Relaxed structures from a DFT study of TiCl4 adsorbed on zinc-blende ZnS(110), with one H2S for each top Zn, a third of them split into SH and H

They can include metastable forms and reference structures, such as a clean host or a free molecule. Learned potentials proposed many of the starting structures, and made any amorphous part.

A slab (Cl4H12S36TiZn30), relaxed in r2SCAN+rVV10 with the first 24 atoms held:
83
Lattice="11.3905 0 0 0 10.7391 0 0 0 31" pbc="T T F"
S 1.895 3.932 5.009
S 5.694 3.935 5.002
S 9.492 3.94 5
S 1.895 9.301 5.009
S 5.688 9.309 5
S 9.487 9.304 5.002
Zn 0.001 4.998 5.58
Zn 3.793 4.993 5.576
Zn 7.592 4.996 5.572
Zn 3.789 10.368 5.58
Zn 7.589 10.366 5.572
Zn 11.387 10.363 5.576
Zn 5.689 2.686 6.943
Zn 9.492 2.686 6.937
Zn 5.689 8.055 6.937
Zn 9.491 8.056 6.943
Zn 1.89 2.691 6.958
Zn 1.901 8.06 6.958
S 3.791 1.343 7.074
S 7.591 1.341 7.067
S 11.386 1.336 7.069
S -0.001 6.712 7.073
S 3.794 6.706 7.069
S 7.59 6.71 7.067
S 1.893 4.003 8.919
S 5.703 4.012 8.909
S 9.492 3.993 8.92
S 1.888 9.383 8.914
S 5.692 9.364 8.914
S 9.486 9.366 8.919
Zn 3.788 5.348 8.974
Zn 7.614 5.359 8.968
Zn 11.383 5.358 8.989
Zn 3.806 10.722 8.983
Zn 7.59 10.723 8.981
Zn 11.365 10.73 8.975
S 11.383 1.356 10.835
Zn 5.694 2.619 10.753
S 7.603 6.726 10.83
Zn 1.886 7.987 10.756
S 3.791 1.333 10.859
S 7.593 1.308 10.886
Zn 1.898 2.726 10.87
Zn 9.47 2.708 10.867
S 3.798 6.701 10.853
S 11.377 6.679 10.897
Zn 5.692 8.092 10.868
Zn 9.512 8.101 10.878
S 5.653 4.163 12.603
S 1.951 9.536 12.579
Zn 11.366 5.174 12.7
Zn 3.57 5.364 12.743
Zn 7.729 5.36 12.67
Zn 7.614 10.566 12.703
Zn 11.278 10.731 12.684
Zn 4.027 0.087 12.823
S 1.859 3.896 12.829
S 9.448 3.898 12.843
S 5.72 9.278 12.824
S 9.53 9.302 12.843
H 5.56 3.357 13.685
H 1.994 8.717 13.65
H 10.7 7.645 14.146
H 6.856 7.742 14.106
H 1.094 2.147 14.225
H 7.932 2.328 14.196
H 10.536 2.222 14.276
H 4.434 7.698 14.281
S 3.522 6.752 14.61
S 7.766 6.827 14.573
S 7.56 1.147 14.747
S 0.094 1.331 14.68
S 3.983 1.416 14.658
H 6.183 1.405 14.687
S 11.203 6.527 14.746
H 1.097 6.954 14.736
H 6.871 6.153 15.329
H 4.244 0.428 15.535
Cl 5.718 4.34 16.436
Cl 2.221 4.655 16.38
Ti 4.109 5.786 16.896
Cl 5.2 7.766 17.048
Cl 3.768 5.652 19.068

A slab (Cl4H12S36TiZn30), relaxed in r2SCAN+rVV10 with the first 24 atoms held:
83
Lattice="11.3905 0 0 0 10.7391 0 0 0 31" pbc="T T F"
S 1.895 3.932 5.009
S 5.694 3.935 5.002
S 9.492 3.94 5
S 1.895 9.301 5.009
S 5.688 9.309 5
S 9.487 9.304 5.002
Zn 0.001 4.998 5.58
Zn 3.793 4.993 5.576
Zn 7.592 4.996 5.572
Zn 3.789 10.368 5.58
Zn 7.589 10.366 5.572
Zn 11.387 10.363 5.576
Zn 5.689 2.686 6.943
Zn 9.492 2.686 6.937
Zn 5.689 8.055 6.937
Zn 9.491 8.056 6.943
Zn 1.89 2.691 6.958
Zn 1.901 8.06 6.958
S 3.791 1.343 7.074
S 7.591 1.341 7.067
S 11.386 1.336 7.069
S -0.001 6.712 7.073
S 3.794 6.706 7.069
S 7.59 6.71 7.067
S 1.893 4.005 8.919
S 5.707 4.013 8.909
S 9.489 3.992 8.92
S 1.884 9.381 8.912
S 5.689 9.364 8.916
S 9.487 9.365 8.923
Zn 3.79 5.345 8.972
Zn 7.616 5.365 8.97
Zn 11.379 5.356 8.989
Zn 3.803 10.72 8.98
Zn 7.589 10.72 8.979
Zn 11.364 10.732 8.978
Zn 1.88 7.961 10.735
S 11.381 1.363 10.835
Zn 5.693 2.621 10.753
S 7.603 6.741 10.828
S 3.788 1.338 10.851
S 7.591 1.309 10.881
Zn 1.894 2.738 10.877
Zn 9.465 2.716 10.876
S 3.801 6.694 10.854
S 11.372 6.661 10.908
Zn 5.688 8.099 10.876
Zn 9.524 8.102 10.884
S 1.959 9.511 12.548
S 5.644 4.17 12.595
Zn 7.735 5.355 12.649
Zn 11.305 0.004 12.679
Zn 11.353 5.134 12.713
Zn 3.538 5.341 12.731
Zn 7.626 10.566 12.688
Zn 4.013 0.083 12.801
S 5.723 9.297 12.833
S 9.55 9.317 12.849
S 1.844 3.864 12.854
S 9.427 3.882 12.855
H 2.003 8.697 13.624
H 5.567 3.369 13.68
H 10.705 7.631 14.13
H 6.856 7.736 14.118
H 8.129 2.308 14.2
H 4.429 7.689 14.265
S 3.516 6.745 14.599
S 7.773 6.821 14.563
S 0.237 1.317 14.689
H 1.63 1.365 14.694
S 3.863 1.396 14.656
H 6.335 1.512 14.717
S 11.201 6.52 14.748
H 1.099 6.937 14.717
S 7.655 1.153 14.75
H 6.889 6.138 15.324
H 0.198 0.259 15.523
H 4.165 0.407 15.52
Cl 5.714 4.346 16.45
Cl 2.227 4.657 16.383
Ti 4.107 5.805 16.883
Cl 5.211 7.784 17.013
Cl 3.75 5.721 19.058

A slab (Cl4H12S36TiZn30), relaxed in r2SCAN+rVV10 with the first 24 atoms held:
83
Lattice="11.3905 0 0 0 10.7391 0 0 0 31" pbc="T T F"
S 1.895 3.932 5.009
S 5.694 3.935 5.002
S 9.492 3.94 5
S 1.895 9.301 5.009
S 5.688 9.309 5
S 9.487 9.304 5.002
Zn 0.001 4.998 5.58
Zn 3.793 4.993 5.576
Zn 7.592 4.996 5.572
Zn 3.789 10.368 5.58
Zn 7.589 10.366 5.572
Zn 11.387 10.363 5.576
Zn 5.689 2.686 6.943
Zn 9.492 2.686 6.937
Zn 5.689 8.055 6.937
Zn 9.491 8.056 6.943
Zn 1.89 2.691 6.958
Zn 1.901 8.06 6.958
S 3.791 1.343 7.074
S 7.591 1.341 7.067
S 11.386 1.336 7.069
S -0.001 6.712 7.073
S 3.794 6.706 7.069
S 7.59 6.71 7.067
S 1.894 4.005 8.918
S 5.708 4.013 8.909
S 9.49 3.992 8.92
S 1.885 9.381 8.912
S 5.69 9.363 8.917
S 9.488 9.364 8.923
Zn 3.791 5.346 8.972
Zn 7.617 5.365 8.971
Zn 11.38 5.356 8.989
Zn 3.804 10.72 8.98
Zn 7.59 10.72 8.979
Zn 11.364 10.731 8.977
Zn 1.882 7.962 10.736
S 11.383 1.363 10.834
Zn 5.694 2.622 10.753
S 7.604 6.741 10.829
S 3.789 1.338 10.851
S 7.592 1.309 10.882
Zn 1.896 2.738 10.876
Zn 9.466 2.716 10.875
S 3.802 6.695 10.855
S 11.373 6.661 10.908
Zn 5.689 8.099 10.878
Zn 9.525 8.102 10.884
S 1.962 9.512 12.548
S 5.646 4.169 12.597
Zn 7.737 5.354 12.649
Zn 11.308 0.005 12.678
Zn 11.355 5.134 12.713
Zn 3.541 5.341 12.731
Zn 7.629 10.566 12.689
Zn 4.016 0.084 12.801
S 5.726 9.297 12.835
S 9.553 9.317 12.849
S 1.847 3.864 12.853
S 9.43 3.882 12.854
H 2.004 8.699 13.624
H 5.567 3.368 13.681
H 10.71 7.63 14.133
H 6.862 7.734 14.124
H 8.135 2.308 14.2
H 4.433 7.692 14.261
S 3.521 6.747 14.598
S 7.781 6.819 14.563
S 0.24 1.319 14.688
H 1.633 1.367 14.693
S 3.868 1.399 14.655
H 6.34 1.514 14.717
S 11.206 6.519 14.749
H 1.104 6.934 14.717
S 7.66 1.154 14.751
H 6.902 6.136 15.33
H 0.202 0.261 15.522
H 4.173 0.412 15.519
Cl 2.246 4.646 16.373
Cl 5.726 4.347 16.46
Ti 4.116 5.808 16.878
Cl 5.232 7.782 17.003
Cl 3.74 5.743 19.049

A slab (Cl4H12S36TiZn30), relaxed in r2SCAN+rVV10 with the first 24 atoms held:
83
Lattice="11.3905 0 0 0 10.7391 0 0 0 31" pbc="T T F"
S 1.895 3.932 5.009
S 5.694 3.935 5.002
S 9.492 3.94 5
S 1.895 9.301 5.009
S 5.688 9.309 5
S 9.487 9.304 5.002
Zn 0.001 4.998 5.58
Zn 3.793 4.993 5.576
Zn 7.592 4.996 5.572
Zn 3.789 10.368 5.58
Zn 7.589 10.366 5.572
Zn 11.387 10.363 5.576
Zn 5.689 2.686 6.943
Zn 9.492 2.686 6.937
Zn 5.689 8.055 6.937
Zn 9.491 8.056 6.943
Zn 1.89 2.691 6.958
Zn 1.901 8.06 6.958
S 3.791 1.343 7.074
S 7.591 1.341 7.067
S 11.386 1.336 7.069
S -0.001 6.712 7.073
S 3.794 6.706 7.069
S 7.59 6.71 7.067
S 1.893 4.003 8.923
S 5.708 4.016 8.9
S 9.491 3.995 8.921
S 1.879 9.382 8.911
S 5.691 9.365 8.911
S 9.489 9.359 8.931
Zn 11.36 -0.001 8.983
Zn 3.79 5.346 8.977
Zn 7.617 5.368 8.976
Zn 11.382 5.356 8.987
Zn 3.799 10.713 8.972
Zn 7.593 10.717 8.973
Zn 5.692 2.62 10.739
Zn 1.893 7.953 10.726
S 3.781 1.344 10.833
S 11.382 1.367 10.849
S 7.596 6.731 10.846
S 7.602 1.323 10.864
Zn 9.469 2.737 10.888
Zn 1.897 2.754 10.893
S 3.803 6.684 10.86
S 11.377 6.658 10.906
Zn 5.681 8.089 10.863
Zn 9.52 8.083 10.889
S 1.966 9.492 12.549
S 5.604 4.144 12.572
Zn 7.653 10.573 12.648
Zn 11.357 5.136 12.71
Zn 7.67 5.338 12.674
Zn 11.302 10.706 12.659
Zn 4.003 0.081 12.756
Zn 3.515 5.44 12.834
S 5.739 9.331 12.795
S 1.857 3.881 12.871
S 9.412 3.912 12.868
S 9.547 9.288 12.864
H 5.563 3.328 13.644
H 2.058 8.656 13.61
H 6.929 7.825 13.984
H 4.262 7.778 14.09
H 8.176 2.313 14.181
H 10.823 7.64 14.171
S 7.7 1.152 14.724
S 0.215 1.277 14.688
H 1.604 1.318 14.692
S 3.853 1.336 14.668
H 6.385 1.511 14.7
S 7.402 6.725 14.655
S 3.619 6.755 14.698
H 1.222 6.866 14.713
S 11.291 6.506 14.76
H 6.124 6.346 14.938
H 0.177 0.204 15.503
H 4.154 0.306 15.481
Cl 5.801 3.963 16.483
Cl 2.11 4.095 16.479
Ti 3.928 3.644 17.578
Cl 3.847 1.624 18.388
Cl 3.982 4.997 19.273

A slab (Cl4H12S36TiZn30), relaxed in r2SCAN+rVV10 with the first 24 atoms held:
83
Lattice="11.3905 0 0 0 10.7391 0 0 0 31" pbc="T T F"
S 1.895 3.932 5.009
S 5.694 3.935 5.002
S 9.492 3.94 5
S 1.895 9.301 5.009
S 5.688 9.309 5
S 9.487 9.304 5.002
Zn 0.001 4.998 5.58
Zn 3.793 4.993 5.576
Zn 7.592 4.996 5.572
Zn 3.789 10.368 5.58
Zn 7.589 10.366 5.572
Zn 11.387 10.363 5.576
Zn 5.689 2.686 6.943
Zn 9.492 2.686 6.937
Zn 5.689 8.055 6.937
Zn 9.491 8.056 6.943
Zn 1.89 2.691 6.958
Zn 1.901 8.06 6.958
S 3.791 1.343 7.074
S 7.591 1.341 7.067
S 11.386 1.336 7.069
S -0.001 6.712 7.073
S 3.794 6.706 7.069
S 7.59 6.71 7.067
S 1.895 4.001 8.924
S 5.704 4.01 8.906
S 9.493 3.998 8.914
S 1.885 9.384 8.914
S 5.694 9.37 8.905
S 9.488 9.36 8.927
Zn 3.789 5.35 8.982
Zn 7.615 5.362 8.974
Zn 11.385 5.357 8.987
Zn 3.801 10.718 8.973
Zn 7.597 10.721 8.978
Zn 11.361 10.731 8.976
Zn 5.704 2.605 10.742
Zn 1.894 7.972 10.743
S 11.379 1.362 10.835
S 7.603 6.721 10.844
Zn 5.699 8.081 10.844
S 3.784 1.334 10.852
S 7.611 1.313 10.878
Zn 1.89 2.74 10.887
Zn 9.471 2.739 10.875
S 3.804 6.699 10.86
S 11.378 6.682 10.889
Zn 9.511 8.095 10.891
S 5.624 4.135 12.565
S 1.92 9.508 12.591
Zn 11.24 0.008 12.685
Zn 11.366 5.198 12.703
Zn 7.681 5.348 12.69
Zn 7.649 10.573 12.69
Zn 3.992 10.681 12.681
S 1.867 3.927 12.833
S 9.444 3.935 12.84
Zn 3.566 5.458 12.834
S 5.759 9.288 12.79
S 9.536 9.273 12.871
H 5.565 3.337 13.647
H 2.014 8.697 13.668
H 0.852 2.386 14.036
H 8.24 2.329 14.123
H 6.911 7.78 14.059
H 4.238 7.744 14.232
H 10.912 7.671 14.256
Cl 3.935 1.247 14.591
S 11.357 1.478 14.586
S 7.778 1.195 14.732
S 7.405 6.672 14.696
H 6.484 1.577 14.761
S 11.343 6.494 14.778
S 3.65 6.649 14.757
H 1.29 6.817 14.77
H 6.132 6.274 14.989
H 0.926 0.784 15.243
Cl 5.827 9.739 16.338
Cl 2.09 9.801 16.321
Ti 3.997 0.071 16.962
S 4.168 2.341 17.382
H 4.266 2.27 18.721
Cl 3.938 10.229 19.077

A slab (H12S36Zn30), relaxed in r2SCAN+rVV10 with the first 24 atoms held:
78
Lattice="11.3905 0 0 0 10.7391 0 0 0 27" pbc="T T F"
S 1.895 3.932 5.009
S 5.694 3.935 5.002
S 9.492 3.94 5
S 1.895 9.301 5.009
S 5.688 9.309 5
S 9.487 9.304 5.002
Zn 0.001 4.998 5.58
Zn 3.793 4.993 5.576
Zn 7.592 4.996 5.572
Zn 3.789 10.368 5.58
Zn 7.589 10.366 5.572
Zn 11.387 10.363 5.576
Zn 5.689 2.686 6.943
Zn 9.492 2.686 6.937
Zn 5.689 8.055 6.937
Zn 9.491 8.056 6.943
Zn 1.89 2.691 6.958
Zn 1.901 8.06 6.958
S 3.791 1.343 7.074
S 7.591 1.341 7.067
S 11.386 1.336 7.069
S -0.001 6.712 7.073
S 3.794 6.706 7.069
S 7.59 6.71 7.067
S 1.891 4.001 8.924
S 5.703 4.014 8.901
S 9.492 3.997 8.92
S 1.882 9.385 8.912
S 5.692 9.365 8.911
S 9.487 9.36 8.928
Zn 3.786 5.349 8.979
Zn 7.613 5.364 8.974
Zn 11.385 5.359 8.987
Zn 3.801 10.715 8.976
Zn 7.593 10.718 8.975
Zn 11.361 10.734 8.979
Zn 5.69 2.61 10.734
S 3.783 1.33 10.848
S 11.381 1.356 10.845
S 7.595 6.724 10.845
Zn 1.897 7.988 10.752
S 7.601 1.314 10.872
Zn 1.9 2.734 10.883
Zn 9.471 2.721 10.871
S 3.797 6.697 10.857
S 11.38 6.684 10.893
Zn 5.682 8.089 10.862
Zn 9.508 8.092 10.89
S 5.612 4.137 12.566
S 1.961 9.526 12.591
Zn 11.365 5.177 12.684
Zn 7.666 5.343 12.68
Zn 7.634 10.564 12.671
Zn 11.274 10.704 12.676
Zn 4.025 0.1 12.81
S 1.865 3.912 12.84
S 9.431 3.926 12.845
Zn 3.55 5.453 12.824
S 5.729 9.304 12.803
S 9.529 9.277 12.868
H 5.537 3.313 13.634
H 2.027 8.684 13.646
H 6.862 7.792 14.008
H 1.061 2.188 14.142
H 7.97 2.34 14.146
H 10.509 2.22 14.234
H 10.849 7.653 14.21
H 4.234 7.756 14.164
S 0.089 1.357 14.645
S 7.593 1.167 14.716
S 3.996 1.424 14.661
H 6.221 1.424 14.654
S 3.618 6.695 14.729
S 7.383 6.7 14.668
H 1.246 6.84 14.724
S 11.308 6.494 14.755
H 6.118 6.278 14.96
H 4.28 0.425 15.517

A slab (Cl4H12S36TiZn30), relaxed in r2SCAN+rVV10 with the first 24 atoms held:
83
Lattice="11.3905 0 0 0 10.7391 0 0 0 31" pbc="T T F"
S 1.895 3.932 5.009
S 5.694 3.935 5.002
S 9.492 3.94 5
S 1.895 9.301 5.009
S 5.688 9.309 5
S 9.487 9.304 5.002
Zn 0.001 4.998 5.58
Zn 3.793 4.993 5.576
Zn 7.592 4.996 5.572
Zn 3.789 10.368 5.58
Zn 7.589 10.366 5.572
Zn 11.387 10.363 5.576
Zn 5.689 2.686 6.943
Zn 9.492 2.686 6.937
Zn 5.689 8.055 6.937
Zn 9.491 8.056 6.943
Zn 1.89 2.691 6.958
Zn 1.901 8.06 6.958
S 3.791 1.343 7.074
S 7.591 1.341 7.067
S 11.386 1.336 7.069
S -0.001 6.712 7.073
S 3.794 6.706 7.069
S 7.59 6.71 7.067
S 1.893 4.004 8.916
S 5.705 4.011 8.911
S 9.489 3.99 8.921
S 1.887 9.385 8.91
S 5.691 9.365 8.916
S 9.483 9.368 8.918
Zn 3.791 5.346 8.973
Zn 7.615 5.361 8.97
Zn 11.379 5.353 8.985
Zn 3.804 10.723 8.985
Zn 7.587 10.725 8.982
Zn 11.363 10.73 8.977
Zn 1.885 7.975 10.74
S 11.379 1.355 10.84
Zn 5.691 2.618 10.755
S 7.604 6.729 10.833
S 3.787 1.333 10.865
S 7.59 1.308 10.888
Zn 1.891 2.724 10.864
Zn 9.466 2.713 10.876
S 3.802 6.7 10.851
S 11.37 6.679 10.887
Zn 5.695 8.095 10.872
Zn 9.513 8.107 10.878
S 5.647 4.16 12.603
S 1.954 9.514 12.559
Zn 11.296 0.005 12.701
Zn 11.34 5.182 12.691
Zn 7.738 5.347 12.662
Zn 3.57 5.368 12.743
Zn 7.627 10.564 12.701
Zn 4.019 0.077 12.821
S 1.843 3.913 12.811
S 5.728 9.285 12.829
S 9.546 9.308 12.844
S 9.445 3.882 12.857
H 2.001 8.694 13.629
H 5.555 3.353 13.683
H 0.652 2.459 14.047
H 6.857 7.735 14.107
H 10.696 7.651 14.145
H 8.103 2.297 14.227
H 4.437 7.691 14.294
S 3.52 6.747 14.616
S 7.766 6.819 14.569
S 0.2 1.335 14.692
S 3.915 1.34 14.704
H 6.31 1.48 14.709
S 11.197 6.53 14.744
H 1.093 6.951 14.727
S 7.638 1.136 14.763
H 1.504 0.992 14.934
H 6.873 6.143 15.326
H 4.321 0.347 15.518
Cl 5.715 4.314 16.426
Cl 2.219 4.629 16.359
Ti 4.104 5.757 16.892
Cl 5.198 7.734 17.065
Cl 3.754 5.606 19.061

A slab (Cl4H12S36TiZn30), relaxed in r2SCAN+rVV10 with the first 24 atoms held:
83
Lattice="11.3905 0 0 0 10.7391 0 0 0 31" pbc="T T F"
S 1.895 3.932 5.009
S 5.694 3.935 5.002
S 9.492 3.94 5
S 1.895 9.301 5.009
S 5.688 9.309 5
S 9.487 9.304 5.002
Zn 0.001 4.998 5.58
Zn 3.793 4.993 5.576
Zn 7.592 4.996 5.572
Zn 3.789 10.368 5.58
Zn 7.589 10.366 5.572
Zn 11.387 10.363 5.576
Zn 5.689 2.686 6.943
Zn 9.492 2.686 6.937
Zn 5.689 8.055 6.937
Zn 9.491 8.056 6.943
Zn 1.89 2.691 6.958
Zn 1.901 8.06 6.958
S 3.791 1.343 7.074
S 7.591 1.341 7.067
S 11.386 1.336 7.069
S -0.001 6.712 7.073
S 3.794 6.706 7.069
S 7.59 6.71 7.067
S 1.892 4.004 8.916
S 5.704 4.011 8.911
S 9.488 3.99 8.921
S 1.885 9.385 8.91
S 5.689 9.365 8.916
S 9.482 9.368 8.918
Zn 3.789 5.346 8.973
Zn 7.614 5.362 8.97
Zn 11.378 5.354 8.985
Zn 3.803 10.724 8.985
Zn 7.586 10.725 8.982
Zn 11.361 10.731 8.978
Zn 1.882 7.975 10.741
S 11.376 1.355 10.84
Zn 5.688 2.618 10.755
S 7.601 6.729 10.833
S 3.784 1.334 10.865
S 7.587 1.309 10.888
Zn 1.888 2.724 10.864
Zn 9.463 2.714 10.876
S 3.799 6.7 10.851
S 11.367 6.68 10.887
Zn 5.692 8.096 10.872
Zn 9.51 8.108 10.879
S 5.642 4.161 12.605
S 1.95 9.516 12.558
Zn 11.292 0.006 12.701
Zn 11.335 5.183 12.692
Zn 7.734 5.347 12.662
Zn 3.565 5.368 12.743
Zn 7.623 10.565 12.702
Zn 4.014 0.079 12.822
S 1.838 3.913 12.812
S 5.723 9.287 12.829
S 9.542 9.309 12.844
S 9.441 3.883 12.857
H 1.996 8.696 13.629
H 5.549 3.353 13.683
H 0.65 2.459 14.047
H 6.849 7.734 14.106
H 10.683 7.652 14.143
H 8.099 2.298 14.227
H 4.428 7.696 14.288
S 3.51 6.754 14.611
S 7.758 6.818 14.57
S 0.195 1.336 14.693
S 3.912 1.342 14.706
H 6.306 1.481 14.71
S 11.187 6.532 14.743
H 1.081 6.959 14.726
S 7.635 1.138 14.764
H 1.498 0.991 14.937
H 6.863 6.144 15.326
H 4.319 0.349 15.52
Cl 5.7 4.326 16.438
Cl 2.209 4.641 16.359
Ti 4.092 5.776 16.89
Cl 5.191 7.752 17.051
Cl 3.729 5.647 19.058

A slab (Cl4H12S36TiZn30), relaxed in r2SCAN+rVV10 with the first 24 atoms held:
83
Lattice="11.3905 0 0 0 10.7391 0 0 0 31" pbc="T T F"
S 1.895 3.932 5.009
S 5.694 3.935 5.002
S 9.492 3.94 5
S 1.895 9.301 5.009
S 5.688 9.309 5
S 9.487 9.304 5.002
Zn 0.001 4.998 5.58
Zn 3.793 4.993 5.576
Zn 7.592 4.996 5.572
Zn 3.789 10.368 5.58
Zn 7.589 10.366 5.572
Zn 11.387 10.363 5.576
Zn 5.689 2.686 6.943
Zn 9.492 2.686 6.937
Zn 5.689 8.055 6.937
Zn 9.491 8.056 6.943
Zn 1.89 2.691 6.958
Zn 1.901 8.06 6.958
S 3.791 1.343 7.074
S 7.591 1.341 7.067
S 11.386 1.336 7.069
S -0.001 6.712 7.073
S 3.794 6.706 7.069
S 7.59 6.71 7.067
S 1.891 4.004 8.92
S 5.704 4.015 8.902
S 9.493 3.996 8.921
S 1.881 9.383 8.913
S 5.693 9.366 8.908
S 9.487 9.36 8.928
Zn 3.787 5.349 8.98
Zn 7.614 5.363 8.974
Zn 11.383 5.359 8.988
Zn 3.801 10.714 8.975
Zn 7.594 10.72 8.976
Zn 11.361 10.735 8.98
Zn 5.691 2.618 10.74
Zn 1.896 7.979 10.748
S 3.783 1.338 10.842
S 11.381 1.361 10.845
S 7.597 6.719 10.847
S 7.602 1.322 10.87
Zn 1.898 2.74 10.878
Zn 9.473 2.728 10.879
S 3.798 6.691 10.861
S 11.378 6.677 10.897
Zn 5.684 8.082 10.853
Zn 9.509 8.089 10.889
S 5.612 4.138 12.58
S 1.952 9.519 12.579
Zn 11.364 5.174 12.696
Zn 7.667 5.344 12.691
Zn 7.638 10.57 12.662
Zn 11.274 10.708 12.676
Zn 4.009 0.085 12.781
S 1.87 3.913 12.837
Zn 3.551 5.459 12.843
S 5.731 9.312 12.784
S 9.43 3.924 12.857
S 9.53 9.28 12.862
H 2.04 8.683 13.638
H 5.558 3.322 13.654
H 6.91 7.822 13.979
H 1.058 2.189 14.139
H 4.257 7.79 14.109
H 10.507 2.21 14.249
H 7.946 2.327 14.205
H 10.834 7.653 14.2
S 0.096 1.35 14.647
S 7.589 1.131 14.733
S 3.967 1.341 14.682
H 6.219 1.375 14.692
S 7.407 6.734 14.658
S 3.626 6.757 14.712
H 1.232 6.862 14.731
S 11.299 6.503 14.761
H 6.14 6.337 14.961
H 4.247 0.306 15.494
Cl 5.827 3.972 16.482
Cl 2.125 4.079 16.458
Ti 3.946 3.637 17.562
Cl 3.885 1.628 18.393
Cl 3.981 5.002 19.247
